Relaxed structures: Fd-3m YRh2(110) on P21/c Ba2TiO4(10-1)

2 cells of YRh2(110) on 1 of Ba2TiO4(10-1), with [001] along [010]; the film is strained by +2.3% and −0.8% in the plane and −0.8% along its normal. The learned potential PET-MAD placed the film on the substrate, for up to three pairs of terminations. DFT then relaxed up to 6 Å on each side of the interface, with the rest of the substrate held and the rest of the film rigid, and the same atoms of each slab alone.

The interface (24 Ba, 48 O, 40 Rh, 12 Ti and 20 Y atoms), relaxed in r2SCAN+rVV10:
144
Lattice="7.6536 0 0 0 10.497 0 0 0 43.2" pbc="T T F"
O 0.936 0.413 6.525
O 4.827 2.398 6.641
Ba 2.191 2.599 7.003
O 3.703 9.778 7.246
Ba 6.048 0.283 7.469
Ti 5.717 3.523 7.727
O 7.555 3.457 7.683
O 5.271 5.269 7.651
Ti 1.97 10.087 7.739
Ba 3.798 7.308 7.937
Ba 0.019 6.218 8.173
O 1.312 8.497 8.312
O 1.928 0.828 9.105
O 5.297 2.916 9.395
O 2.398 5.77 9.366
O 5.892 7.609 9.432
O 6.219 10.436 10.278
Ba 0.02 2.288 10.567
O 7.563 5.057 10.592
Ba 4.984 5.149 10.739
Ti 5.535 8.811 10.746
Ba 3.81 1.307 10.948
Ti 1.672 5.25 10.935
Ba 1.205 8.904 10.935
O 3.757 8.923 10.951
O 2.439 3.667 11.382
O 2.032 6.476 12.232
O 6.312 8.313 12.331
O 1.341 0.73 12.366
O 5.622 2.567 12.464
O 5.209 5.358 13.405
O 3.91 0.063 13.662
Ba 3.83 7.769 13.724
Ba 6.448 0.152 13.768
Ti 5.966 3.741 13.808
Ti 2.139 0.236 13.93
Ba 2.622 3.825 13.971
Ba 0.004 6.705 14.015
O 0.083 3.913 14.077
O 1.383 9.116 14.334
O 1.795 1.409 15.275
O 5.168 3.247 15.373
O 2.486 6.16 15.408
O 5.859 7.997 15.506
O 6.271 0.291 16.447
O 7.57 5.494 16.704
Ba 7.65 2.702 16.766
Ba 5.032 5.582 16.811
Ti 5.514 9.171 16.851
Ti 1.687 5.666 16.973
Ba 1.205 9.255 17.013
Ba 3.823 1.638 17.057
O 3.744 9.344 17.119
O 2.444 4.049 17.376
O 2.032 6.84 18.317
O 6.312 8.677 18.415
O 1.341 1.093 18.45
O 5.622 2.931 18.549
O 5.221 5.687 19.599
Ba 3.8 8.156 19.797
O 3.866 0.57 19.89
Ti 6.062 4.078 19.868
Ba 6.427 0.452 20.049
Ti 2.066 0.571 20.035
Ba 2.653 4.14 20.03
O 0.161 4.365 20.037
Ba 0.044 7.079 20.073
O 1.382 9.402 20.313
O 2.417 6.4 21.273
O 1.525 1.645 21.391
O 5.488 3.478 21.487
O 5.773 8.58 21.592
Ba 5.159 6.042 22.555
Ba 3.848 1.968 22.798
O 6.298 0.528 22.913
O 2.515 4.221 22.901
O 0.107 6.285 22.889
Ba 0.076 3.086 22.954
Ti 1.921 5.964 22.975
O 3.54 9.913 22.975
Ba 1.03 9.239 23.142
Ti 5.286 9.473 23.117
O 3.044 7.146 23.779
O 5.655 8.165 24.436
Rh 6.7 1.166 25.072
Rh 3.143 4.138 25.069
Rh 7.12 6.577 25.081
Rh 3.246 9.797 25.139
Y 3.814 6.925 25.78
Y 5.994 4.226 26.298
Y 6.097 9.291 26.324
Y 4.064 1.519 26.384
Rh 1.165 2.802 26.392
Rh 1.242 5.383 26.381
Rh 1.184 0.229 26.463
Rh 1.235 8.089 26.482
Rh 3.206 4.072 27.644
Rh 6.913 1.551 27.671
Rh 6.945 6.742 27.663
Rh 3.168 9.387 27.696
Y 2.278 6.73 28.847
Y 0.278 4.15 28.926
Rh 5.068 0.194 29.01
Y 2.158 1.513 28.969
Rh 5.064 2.826 29.042
Rh 5.056 5.442 28.972
Rh 5.074 8.064 28.96
Y 0.292 9.359 28.969
Rh 6.977 1.506 30.286
Rh 3.15 4.13 30.286
Rh 6.977 6.754 30.286
Rh 3.15 9.378 30.286
Rh 1.236 0.193 31.598
Y 4.106 1.506 31.598
Rh 1.236 2.818 31.598
Y 6.02 4.13 31.598
Rh 1.236 5.442 31.598
Y 4.106 6.754 31.598
Rh 1.236 8.066 31.598
Y 6.02 9.378 31.598
Rh 6.975 1.503 32.965
Rh 3.153 4.129 32.965
Rh 6.975 6.752 32.965
Rh 3.153 9.377 32.965
Y 2.174 1.504 34.13
Y 0.301 4.127 34.13
Y 2.174 6.752 34.13
Y 0.301 9.376 34.13
Rh 5.068 0.186 34.241
Rh 5.063 2.81 34.239
Rh 5.068 5.434 34.241
Rh 5.063 8.059 34.239
Rh 6.919 1.5 35.617
Rh 3.213 4.124 35.616
Rh 6.919 6.748 35.617
Rh 3.213 9.373 35.616
Rh 1.242 0.19 36.604
Rh 1.238 2.813 36.604
Rh 1.242 5.438 36.604
Rh 1.238 8.062 36.604
Y 3.973 1.501 36.702
Y 6.156 4.127 36.702
Y 3.973 6.75 36.702
Y 6.156 9.376 36.702

The strained slab of Fd-3m YRh2(110) alone (40 Rh and 20 Y atoms), relaxed in r2SCAN+rVV10:
60
Lattice="7.6536 0 0 0 10.497 0 0 0 25.6" pbc="T T F"
Rh 6.868 1.542 7.018
Rh 3.272 4.166 7.018
Rh 6.867 6.79 7.018
Rh 3.272 9.415 7.018
Y 4.013 1.542 7.992
Y 6.124 4.167 7.994
Y 4.013 6.791 7.992
Y 6.124 9.415 7.994
Rh 1.242 0.231 8.29
Rh 1.243 2.855 8.291
Rh 1.242 5.479 8.291
Rh 1.242 8.104 8.291
Rh 6.946 1.543 9.547
Rh 3.193 4.167 9.547
Rh 6.946 6.791 9.546
Rh 3.193 9.415 9.547
Rh 5.069 0.232 10.825
Y 2.209 1.544 10.766
Rh 5.07 2.856 10.825
Y 0.277 4.168 10.766
Rh 5.069 5.48 10.825
Y 2.209 6.792 10.766
Rh 5.07 8.104 10.825
Y 0.277 9.416 10.766
Rh 6.983 1.543 12.137
Rh 3.156 4.168 12.137
Rh 6.983 6.792 12.137
Rh 3.156 9.416 12.137
Rh 1.243 0.231 13.449
Y 4.113 1.543 13.449
Rh 1.243 2.856 13.449
Y 6.026 4.168 13.449
Rh 1.243 5.48 13.449
Y 4.113 6.792 13.449
Rh 1.243 8.104 13.449
Y 6.026 9.416 13.449
Rh 6.981 1.541 14.816
Rh 3.159 4.167 14.816
Rh 6.981 6.79 14.816
Rh 3.159 9.415 14.816
Y 2.18 1.542 15.981
Y 0.308 4.165 15.981
Y 2.18 6.79 15.981
Y 0.308 9.414 15.981
Rh 5.074 0.224 16.092
Rh 5.069 2.848 16.09
Rh 5.074 5.472 16.092
Rh 5.069 8.096 16.09
Rh 6.925 1.537 17.468
Rh 3.219 4.162 17.467
Rh 6.925 6.786 17.468
Rh 3.219 9.411 17.467
Rh 1.248 0.228 18.455
Rh 1.245 2.851 18.455
Rh 1.248 5.476 18.455
Rh 1.245 8.1 18.455
Y 3.98 1.539 18.553
Y 6.163 4.165 18.553
Y 3.98 6.787 18.553
Y 6.163 9.414 18.553

The interface (24 Ba, 48 O, 40 Rh, 12 Ti and 20 Y atoms), relaxed in r2SCAN+rVV10:
144
Lattice="7.6536 0 0 0 10.497 0 0 0 44.8" pbc="T T F"
O 0.936 0.413 6.79
O 4.827 2.398 6.906
Ba 2.191 2.599 7.268
O 3.703 9.778 7.51
Ba 6.048 0.283 7.734
O 7.555 3.457 7.947
O 5.271 5.269 7.915
Ti 5.717 3.523 7.991
Ti 1.97 10.087 8.004
Ba 3.798 7.308 8.202
Ba 0.019 6.218 8.438
O 1.312 8.497 8.576
O 1.928 0.828 9.37
O 2.398 5.77 9.631
O 5.297 2.916 9.66
O 5.892 7.609 9.696
O 6.219 10.436 10.543
Ba 0.02 2.288 10.832
O 7.563 5.057 10.857
Ba 4.984 5.149 11.003
Ti 5.535 8.811 11.011
Ba 3.81 1.307 11.213
Ti 1.672 5.25 11.2
Ba 1.205 8.904 11.2
O 3.757 8.923 11.215
O 2.439 3.667 11.646
O 2.032 6.476 12.497
O 1.341 0.73 12.63
O 6.312 8.313 12.595
O 5.622 2.567 12.729
O 5.209 5.358 13.669
O 3.91 0.063 13.927
Ba 6.448 0.152 14.033
Ba 3.83 7.769 13.989
Ti 5.966 3.741 14.073
Ti 2.139 0.236 14.195
Ba 2.622 3.825 14.235
O 0.083 3.913 14.341
Ba 0.004 6.705 14.279
O 1.383 9.116 14.599
O 1.795 1.409 15.539
O 5.168 3.247 15.638
O 2.486 6.16 15.673
O 5.859 7.997 15.771
O 6.271 0.291 16.712
Ba 7.65 2.702 17.031
O 7.57 5.494 16.969
Ba 5.032 5.582 17.075
Ti 5.514 9.171 17.115
Ti 1.687 5.666 17.237
Ba 3.823 1.638 17.322
Ba 1.205 9.255 17.278
O 3.744 9.344 17.384
O 2.444 4.049 17.641
O 2.032 6.84 18.582
O 1.341 1.093 18.715
O 6.312 8.677 18.68
O 5.622 2.931 18.813
O 5.266 5.716 19.786
O 3.915 0.354 19.862
Ba 3.884 8.058 19.971
Ba 6.399 0.504 20.123
Ti 6.042 4.093 20.149
Ti 2.184 0.585 20.226
Ba 2.696 4.16 20.331
O 0.169 4.259 20.264
Ba 0.058 7.058 20.453
O 1.449 9.43 20.501
O 2.034 1.745 21.642
O 5.334 3.54 21.731
O 2.375 6.511 21.832
O 5.114 8.47 22.29
O 6.145 0.618 22.664
Ba 0.028 2.712 22.99
O 0.004 5.397 22.996
Ba 2.211 9.169 23.012
Ba 5.144 6.039 23.268
Ti 1.736 5.821 23.434
Ba 4.077 2.166 23.632
Ti 5.773 9.606 23.587
O 2.884 4.497 23.907
O 7.458 8.701 23.856
O 4.099 10.14 24.379
O 2.244 7.071 24.721
Rh 7.438 5.037 25.148
Rh 0.181 0.048 25.298
Y 0.422 7.814 25.859
Y 2.866 5.353 26.26
Y 3.013 10.32 26.356
Y 0.855 2.571 26.567
Rh 5.616 3.866 26.607
Rh 5.615 6.483 26.579
Rh 5.724 9.171 26.627
Rh 5.802 1.31 26.659
Rh 3.699 2.517 27.663
Rh 7.597 5.181 27.731
Rh 3.798 7.829 27.805
Rh 0.032 10.433 27.84
Y 4.675 5.193 29.046
Rh 1.86 6.502 29.006
Y 6.734 7.799 29.002
Rh 1.86 1.246 29.118
Y 6.617 2.57 29.117
Rh 1.861 3.885 29.055
Rh 1.871 9.108 29.071
Y 4.734 10.429 29.086
Rh 7.584 5.187 30.336
Rh 3.778 2.58 30.357
Rh 3.778 7.792 30.399
Rh 7.572 10.428 30.368
Rh 5.694 1.246 31.676
Y 0.911 2.558 31.676
Rh 5.694 3.87 31.676
Y 2.824 5.183 31.676
Rh 5.694 6.495 31.676
Y 0.911 7.807 31.676
Rh 5.694 9.119 31.676
Y 2.824 10.431 31.676
Rh 7.634 5.18 32.946
Rh 7.634 10.429 32.946
Rh 3.782 2.556 33.053
Rh 3.782 7.805 33.053
Rh 1.851 1.251 34.337
Y 6.653 2.556 34.265
Rh 1.849 3.854 34.337
Y 4.72 5.179 34.268
Rh 1.851 6.5 34.337
Y 6.653 7.804 34.265
Rh 1.849 9.102 34.337
Y 4.72 10.427 34.268
Rh 7.577 5.178 35.51
Rh 7.577 10.426 35.51
Rh 3.701 2.551 35.739
Rh 3.701 7.799 35.739
Rh 5.687 1.238 36.742
Rh 5.687 3.866 36.739
Rh 5.687 6.487 36.742
Rh 5.687 9.115 36.739
Y 2.846 5.177 36.899
Y 2.846 10.425 36.899
Y 0.674 2.552 37.051
Y 0.674 7.8 37.051
Rh 0.213 5.176 38.01
Rh 0.213 10.425 38.01

The strained slab of Fd-3m YRh2(110) alone (40 Rh and 20 Y atoms), relaxed in r2SCAN+rVV10:
60
Lattice="7.6536 0 0 0 10.497 0 0 0 25.92" pbc="T T F"
Rh 0.201 5.178 6.601
Rh 0.201 10.427 6.601
Y 0.67 2.555 7.574
Y 0.67 7.804 7.573
Y 2.851 5.179 7.739
Y 2.851 10.428 7.739
Rh 5.712 1.236 7.916
Rh 5.713 3.875 7.916
Rh 5.713 6.484 7.916
Rh 5.713 9.124 7.916
Rh 3.728 2.556 8.965
Rh 3.729 7.804 8.965
Rh 7.626 5.18 9.127
Rh 7.626 10.429 9.127
Rh 1.868 1.248 10.343
Rh 1.869 3.866 10.344
Y 4.734 5.181 10.343
Rh 1.868 6.497 10.343
Rh 1.869 9.114 10.343
Y 4.734 10.429 10.343
Y 6.657 2.556 10.363
Y 6.658 7.805 10.363
Rh 3.786 2.556 11.645
Rh 3.786 7.805 11.645
Rh 7.6 5.181 11.665
Rh 7.6 10.429 11.665
Rh 5.705 1.245 12.968
Y 0.921 2.557 12.968
Rh 5.705 3.869 12.968
Y 2.835 5.181 12.968
Rh 5.705 6.493 12.968
Y 0.921 7.805 12.968
Rh 5.705 9.117 12.968
Y 2.835 10.43 12.968
Rh 7.644 5.179 14.238
Rh 7.644 10.427 14.238
Rh 3.792 2.555 14.345
Rh 3.792 7.803 14.345
Rh 1.861 1.25 15.629
Y 6.663 2.554 15.557
Rh 1.859 3.853 15.629
Y 4.73 5.177 15.56
Rh 1.861 6.498 15.629
Y 6.663 7.803 15.557
Rh 1.859 9.101 15.629
Y 4.73 10.426 15.56
Rh 7.588 5.176 16.802
Rh 7.588 10.425 16.802
Rh 3.711 2.549 17.031
Rh 3.711 7.798 17.031
Rh 5.697 1.237 18.034
Rh 5.697 3.865 18.031
Rh 5.697 6.485 18.034
Rh 5.697 9.113 18.031
Y 2.857 5.175 18.191
Y 2.857 10.424 18.191
Y 0.684 2.55 18.343
Y 0.684 7.799 18.343
Rh 0.223 5.175 19.302
Rh 0.223 10.424 19.302

The interface (24 Ba, 48 O, 40 Rh, 12 Ti and 20 Y atoms), relaxed in r2SCAN+rVV10:
144
Lattice="7.6536 0 0 0 10.497 0 0 0 44.8" pbc="T T F"
O 0.936 0.413 6.974
O 4.827 2.398 7.091
Ba 2.191 2.599 7.453
O 3.703 9.778 7.695
Ba 6.048 0.283 7.919
O 7.555 3.457 8.132
O 5.271 5.269 8.1
Ti 5.717 3.523 8.176
Ti 1.97 10.087 8.188
Ba 3.798 7.308 8.386
Ba 0.019 6.218 8.623
O 1.312 8.497 8.761
O 1.928 0.828 9.555
O 5.297 2.916 9.844
O 2.398 5.77 9.815
O 5.892 7.609 9.881
O 6.219 10.436 10.728
Ba 0.02 2.288 11.016
O 7.563 5.057 11.041
Ba 4.984 5.149 11.188
Ti 5.535 8.811 11.195
Ba 3.81 1.307 11.398
Ti 1.672 5.25 11.384
Ba 1.205 8.904 11.385
O 3.757 8.923 11.4
O 2.439 3.667 11.831
O 2.032 6.476 12.682
O 1.341 0.73 12.815
O 6.312 8.313 12.78
O 5.622 2.567 12.913
O 5.209 5.358 13.854
O 3.91 0.063 14.111
Ba 6.448 0.152 14.217
Ba 3.83 7.769 14.173
Ti 5.966 3.741 14.258
Ti 2.139 0.236 14.38
Ba 2.622 3.825 14.42
O 0.083 3.913 14.526
Ba 0.004 6.705 14.464
O 1.383 9.116 14.783
O 1.795 1.409 15.724
O 5.168 3.247 15.822
O 2.486 6.16 15.857
O 5.859 7.997 15.956
O 6.271 0.291 16.896
Ba 7.65 2.702 17.216
O 7.57 5.494 17.154
Ba 5.032 5.582 17.26
Ti 5.514 9.171 17.3
Ti 1.687 5.666 17.422
Ba 3.823 1.638 17.506
Ba 1.205 9.255 17.462
O 3.744 9.344 17.568
O 2.444 4.049 17.826
O 2.032 6.84 18.766
O 1.341 1.093 18.9
O 6.312 8.677 18.865
O 5.622 2.931 18.998
O 5.27 5.68 19.935
O 3.9 0.505 20.204
Ba 3.86 8.105 20.221
Ti 6.037 4.072 20.338
Ba 6.409 0.453 20.389
Ti 2.129 0.585 20.441
Ba 2.694 4.105 20.457
O 0.16 4.246 20.501
Ba 0.004 7.029 20.5
O 1.431 9.411 20.706
O 1.731 1.633 21.889
O 2.653 6.389 21.859
O 5.347 3.534 21.952
O 5.718 8.438 22.031
O 6.338 0.45 23.053
O 0.132 5.751 23.083
Ba 7.642 3.058 23.336
Ba 1.111 9.566 23.275
Ti 1.856 6.01 23.413
Ba 5.242 6.044 23.456
Ba 3.99 1.874 23.558
Ti 5.569 9.376 23.603
O 3.729 9.703 23.818
O 2.55 4.415 24.025
O 6.797 8.248 24.498
O 2.036 7.404 24.633
Y 3.132 9.175 25.939
Y 0.409 7.032 26.096
Rh 5.643 2.869 26.341
Y 2.814 4.26 26.271
Rh 5.516 8.093 26.274
Rh 5.669 0.312 26.458
Rh 5.616 5.437 26.455
Y 0.869 1.422 26.58
Rh 7.616 4.139 27.424
Rh 3.662 1.58 27.456
Rh 7.539 9.423 27.54
Rh 3.743 6.777 27.612
Rh 1.778 5.481 28.803
Rh 1.786 8.075 28.788
Y 4.624 9.42 28.847
Rh 1.829 0.179 28.869
Y 6.522 1.544 28.948
Rh 1.801 2.858 28.895
Y 4.649 4.158 28.892
Y 6.568 6.786 28.932
Rh 3.745 1.538 30.121
Rh 7.494 4.154 30.088
Rh 7.519 9.409 30.133
Rh 3.689 6.784 30.158
Rh 5.619 0.224 31.471
Y 0.836 1.536 31.471
Rh 5.619 2.848 31.471
Y 2.749 4.16 31.471
Rh 5.619 5.473 31.471
Y 0.836 6.785 31.471
Rh 5.619 8.097 31.471
Y 2.749 9.409 31.471
Rh 3.706 1.536 32.783
Rh 7.532 4.16 32.783
Rh 3.706 6.785 32.783
Rh 7.532 9.409 32.783
Rh 1.794 0.222 34.135
Y 6.591 1.536 34.144
Rh 1.793 2.845 34.133
Y 4.645 4.159 34.144
Rh 1.794 5.471 34.135
Y 6.591 6.784 34.144
Rh 1.793 8.094 34.133
Y 4.645 9.407 34.144
Rh 3.67 1.532 35.392
Rh 7.569 4.157 35.386
Rh 3.67 6.78 35.392
Rh 7.569 9.406 35.386
Rh 5.616 0.217 36.651
Rh 5.624 2.841 36.653
Rh 5.616 5.465 36.651
Rh 5.624 8.089 36.653
Y 0.709 1.531 36.963
Y 2.876 4.156 36.965
Y 0.709 6.78 36.963
Y 2.876 9.404 36.965
Rh 3.541 1.533 37.885
Rh 0.063 4.154 37.879
Rh 3.541 6.782 37.885
Rh 0.063 9.403 37.879

The strained slab of Fd-3m YRh2(110) alone (40 Rh and 20 Y atoms), relaxed in r2SCAN+rVV10:
60
Lattice="7.6536 0 0 0 10.497 0 0 0 25.6" pbc="T T F"
Y 0.669 1.535 7.009
Y 2.933 4.159 7.009
Y 0.669 6.784 7.009
Y 2.933 9.408 7.009
Rh 5.628 0.223 7.157
Rh 5.628 2.847 7.157
Rh 5.628 5.472 7.157
Rh 5.628 8.096 7.157
Rh 3.643 1.536 8.149
Rh 7.613 4.16 8.149
Rh 3.643 6.784 8.149
Rh 7.613 9.408 8.149
Rh 1.802 0.223 9.503
Rh 1.801 2.847 9.503
Rh 1.802 5.471 9.503
Rh 1.801 8.096 9.503
Y 6.558 1.535 9.598
Y 4.699 4.16 9.598
Y 6.558 6.784 9.598
Y 4.699 9.408 9.598
Rh 3.724 1.536 10.79
Rh 7.531 4.16 10.79
Rh 3.724 6.784 10.79
Rh 7.531 9.408 10.79
Rh 5.628 0.224 12.144
Y 0.844 1.536 12.144
Rh 5.628 2.848 12.144
Y 2.758 4.16 12.144
Rh 5.628 5.472 12.144
Y 0.844 6.784 12.144
Rh 5.628 8.097 12.144
Y 2.758 9.409 12.144
Rh 3.714 1.536 13.456
Rh 7.541 4.16 13.456
Rh 3.714 6.784 13.456
Rh 7.541 9.409 13.456
Rh 1.803 0.222 14.808
Y 6.6 1.536 14.817
Rh 1.802 2.845 14.806
Y 4.654 4.159 14.817
Rh 1.803 5.47 14.808
Y 6.6 6.784 14.817
Rh 1.802 8.094 14.806
Y 4.654 9.407 14.817
Rh 3.679 1.532 16.065
Rh 7.578 4.157 16.059
Rh 3.679 6.78 16.065
Rh 7.578 9.406 16.059
Rh 5.625 0.217 17.324
Rh 5.632 2.841 17.326
Rh 5.625 5.465 17.324
Rh 5.632 8.089 17.326
Y 0.718 1.531 17.636
Y 2.885 4.155 17.638
Y 0.718 6.78 17.636
Y 2.885 9.404 17.638
Rh 3.549 1.533 18.558
Rh 0.072 4.154 18.552
Rh 3.549 6.781 18.558
Rh 0.072 9.403 18.552
